Relaxed structures: amorphous Si78B12Al10 oxide

A learned potential made each cell by melting and quenching, and DFT then relaxed it at 0 K.

A cell of the glass, with its volume free (Al3B5O66Si27), relaxed in r2SCAN+rVV10:
101
Lattice="11.3801 0 0 0 11.3801 0 0 0 11.3801" pbc="T T T"
Si 1.577 7.47 0.037
Si 8.129 1.206 0.336
O 0.083 8.07 0.327
O 11.003 10.638 0.267
O 7.162 8.932 0.518
O 6.534 1.69 0.741
O 3.9 1.892 0.676
O 8.48 6.168 0.752
O 9.146 2.339 0.896
Si 10.967 9.318 1.214
O 8.261 11.281 1.236
O 2.338 7.25 1.454
O 11.087 4.025 1.723
O 9.447 9.033 1.734
Si 7.989 9.73 1.661
O 2.68 10.924 1.955
Al 3.594 0.993 2.149
Si 9.808 3.145 2.113
B 6.23 1.525 2.222
B 0.156 5.228 2.288
Si 8.954 6.017 2.253
O 10.539 6.173 2.494
O 0.496 9.479 2.512
O 5.305 0.704 2.587
O 8.571 4.324 2.581
O 1.433 5.426 2.64
B 2.362 6.468 2.553
O 7.037 2.323 2.978
O 7.186 9.751 3.031
Si 1.801 10.227 3.099
O 8.093 6.735 3.378
O 2.96 1.86 3.502
O 10.052 2.358 3.478
O 3.303 6.691 3.518
Si 7.299 3.75 3.643
O 6.007 4.685 3.792
O 2.655 9.178 3.96
O 1.231 11.335 4.146
O 5.19 8.588 4.27
Si 3.651 8.019 4.435
Si 6.564 9.406 4.485
Si 1.992 1.297 4.633
Si 10.723 2.84 4.922
O 0.85 2.388 4.995
O 10.718 4.463 4.984
Si 8.016 6.96 5.014
O 7.996 3.726 5.07
B 5.77 5.298 5.051
O 7.668 8.498 5.261
O 6.517 10.747 5.388
O 6.726 6.124 5.557
O 4.641 4.993 5.733
O 9.415 6.585 5.677
Si 10.75 5.719 6.047
O 0.734 6.522 6.032
O 3.419 7.614 5.952
O 2.736 0.99 6.051
O 9.763 2.194 6.071
O 7.054 1.743 6.35
Si 8.274 2.783 6.373
Si 6.784 0.192 6.744
Al 2.12 7.069 6.937
O 3.399 3.227 7.174
Si 4.084 4.672 7.222
Si 2.606 1.842 7.414
O 10.518 5.134 7.542
O 8.089 11.2 7.643
O 5.502 0.034 7.67
O 8.313 3.666 7.721
O 1.043 2.009 7.825
O 2.871 5.637 7.857
O 5.354 4.727 8.232
O 1.779 8.216 8.16
Si 9.569 4.317 8.548
O 3.332 1.089 8.646
O 3.781 9.863 8.852
Si 4.436 11.319 8.857
O 10.42 3.129 9.199
Si 2.333 9.229 9.241
O 10.172 10.969 9.186
Si 8.581 11.078 9.167
Si 0.561 2.565 9.29
O 1.292 10.442 9.48
O 1.646 3.627 9.709
Al 2.397 5.152 9.663
O 9.019 5.289 9.705
O 7.856 9.808 9.813
Si 5.312 4.505 9.853
O 7.634 7.505 10.043
O 8.184 0.996 10.134
O 5.457 2.895 10.069
Si 0.067 11.175 10.178
O 5.171 0.287 10.281
O 0.425 1.351 10.359
O 3.953 5.089 10.411
O 1.347 6.191 10.512
O 6.582 5.147 10.619
Si 7.92 6.024 10.607
B 7.541 8.747 10.589
O 2.535 8.541 10.689
Si 5.098 1.701 11.057

A cell of the glass, with its volume free (Al3B3O65Si28), relaxed in r2SCAN+rVV10:
99
Lattice="11.087 0 0 0 11.087 0 0 0 11.087" pbc="T T T"
Si 7.989 8.181 0.038
Si 5.276 5.376 0.163
O 9 9.473 0.167
Si 2.371 5.225 0.344
O 8.574 4.26 0.433
O 6.49 8.74 0.356
O 0.759 0.862 0.768
O 3.853 5.592 0.929
O 8.445 6.921 1.003
O 4.362 10.386 1.034
O 6.35 5.558 1.313
O 1.243 4.822 1.405
Si 7.947 5.389 1.407
O 3.989 2.517 1.46
O 2.236 8.853 1.467
Si 3.173 10.043 2.106
O 6.257 2.761 2.206
Si 0.897 0.985 2.363
B 4.918 2.539 2.463
O 2.252 0.159 2.655
O 1.015 2.532 2.789
Si 1.1 4.12 2.834
O 8.093 4.63 2.855
O 10.698 0.42 3.187
O 8.58 1.983 3.195
Si 7.48 3.165 3.242
O 4.011 9.548 3.383
O 10.897 4.804 3.515
O 3.33 7.006 3.564
O 2.417 4.484 3.703
O 4.481 2.42 3.773
Si 9.45 0.927 4.093
O 4.937 4.961 4.224
Si 3.453 5.569 4.225
Si 3.77 8.362 4.409
O 6.777 3.201 4.734
Si 5.182 3.455 4.823
O 8.619 10.819 4.761
Si 10.789 5.337 5.036
O 5.155 7.95 5.099
O 9.222 5.81 5.185
O 9.959 1.786 5.391
O 0.543 6.635 5.395
O 2.624 8.618 5.472
O 7.557 7.476 5.64
O 0.269 4.06 5.902
O 3.052 5.746 5.887
B 8.597 6.712 5.966
Al 1.905 7.252 6.218
Si 6.221 8.258 6.248
O 4.418 3.481 6.265
O 6.501 9.821 6.422
Al 8.114 10.435 6.365
O 1.583 1.554 6.673
Si 9.368 2.286 6.796
O 8.536 3.616 6.775
Si 0.902 3.014 6.974
Si 3.467 4.563 7.037
O 9.029 6.668 7.346
O 8.397 0.988 7.383
O 8.938 9.303 7.373
O 2.126 3.888 7.622
O 5.711 7.568 7.634
O 1.09 10.16 7.723
O 10.648 2.515 7.789
Si 1.86 0.494 7.901
Al 8.456 4.943 7.871
O 1.819 7.563 7.885
O 3.477 0.294 7.955
O 6.784 5.202 7.951
O 4.194 5.4 8.173
Si 9.176 8.06 8.325
O 6.019 1.244 8.434
Si 5.622 6.157 8.43
Si 1.049 8.768 8.595
Si 7.567 1.192 8.868
O 10.648 8.206 8.916
Si 4.658 0.554 9.023
O 9.518 4.743 9.193
O 1.331 1.172 9.297
O 8.131 2.528 9.549
O 8.142 7.759 9.542
O 5.144 10.252 9.668
O 7.833 10.985 9.812
O 5.663 6.36 10.033
O 1.689 9.144 10.033
O 10.145 0.117 10.057
O 4.046 1.577 10.108
Si 9.237 3.563 10.226
Si 0.166 1.238 10.419
B 9.008 10.554 10.412
O 10.54 2.687 10.608
O 2.66 3.833 10.602
O 5.269 3.858 10.65
O 1.867 6.649 10.832
O 4.012 8.179 10.797
Si 3.984 2.916 10.961
Si 5.061 9.387 11.023
Si 2.421 8.165 11.084

A cell of the glass, with its volume free (Al3B5O66Si27), relaxed in r2SCAN+rVV10:
101
Lattice="11.4533 0 0 0 11.4533 0 0 0 11.4533" pbc="T T T"
O 11.022 2.277 0.058
O 5.794 3.414 0.081
O 1.258 4.467 0.052
O 10.029 9.803 0.296
Si 8.972 5.64 0.537
O 7.682 4.695 0.832
O 10.251 4.702 0.845
Si 2.637 11.375 1.034
O 1.169 0.589 1.146
Si 11.252 1.39 1.39
O 9.091 6.994 1.401
O 3.75 0.989 1.585
O 10.059 0.376 1.845
Si 10.105 10.192 1.869
O 2.612 10.065 1.989
O 11.389 2.519 2.518
O 6.905 7.522 2.638
O 8.92 9.353 2.619
O 0.025 9.825 2.62
Si 8.515 7.766 2.688
O 1.567 7.81 2.869
Si 3.842 1.731 3.037
O 3.159 3.201 3.001
Si 1.537 9.414 3
O 2.065 5.277 3.153
O 5.378 1.893 3.538
B 2.177 3.972 3.537
O 4.763 7.077 3.625
B 6.017 7.624 3.664
O 10.276 4.524 3.839
Si 11.186 3.196 3.943
Si 1.619 6.623 3.95
O 9.191 7.039 3.969
O 3.031 0.811 4.089
O 6.706 4.158 4.327
O 1.252 3.483 4.454
O 1.957 9.921 4.497
Si 10.16 5.939 4.639
Si 6.254 2.596 4.7
O 0.215 6.52 4.745
B 4.094 6.588 4.726
O 4.634 10.241 4.708
O 6.425 8.282 4.784
O 10.499 2.1 4.926
O 2.803 6.928 5.007
Si 3.179 10.903 4.954
O 7.433 1.673 5.253
O 4.667 5.67 5.542
Si 5.762 9.492 5.633
Si 5.921 4.695 5.692
O 5.386 3.162 6.023
O 6.995 10.436 5.972
O 9.559 5.599 6.088
Al 7.708 0.436 6.381
Si 10.825 1.69 6.427
O 3.093 11.336 6.518
O 0.718 0.866 6.601
O 6.929 5.42 6.702
O 9.536 0.714 6.939
O 4.972 8.906 6.892
Si 8.433 5.593 7.235
O 10.856 2.978 7.389
Si 2.09 0.719 7.462
O 2.676 2.2 7.829
O 8.555 6.965 8.056
O 7.529 0.398 8.197
O 8.711 4.301 8.172
Si 4.787 8.762 8.501
Si 9.107 0.593 8.604
Si 9.943 3.409 8.661
O 4.985 7.208 8.822
O 1.742 11.351 8.795
O 3.255 9.187 8.87
Si 3.055 3.26 8.981
O 2.071 4.526 9.023
O 4.667 3.874 9.053
O 5.715 9.851 9.228
O 9.357 2.017 9.266
O 10.748 7.825 9.262
O 9.832 10.804 9.289
Si 9.21 7.374 9.47
Al 6.464 11.317 9.641
Al 4.882 5.777 9.733
Si 2.266 10.111 9.716
O 10.83 4.133 9.76
O 5.618 1.336 9.883
B 0.516 7.919 9.869
O 8.418 8.656 10.037
O 1.026 9.163 10.142
O 1.17 6.777 10.203
O 3.324 2.49 10.42
Si 4.969 2.689 10.357
Si 2.017 5.436 10.431
O 6.368 5.494 10.521
O 9.086 6.12 10.459
Si 8.994 10.075 10.537
O 3.529 5.73 10.808
O 7.774 11.087 10.782
O 2.951 10.838 11.003
Si 11.219 3.877 11.317
B 6.6 4.561 11.448
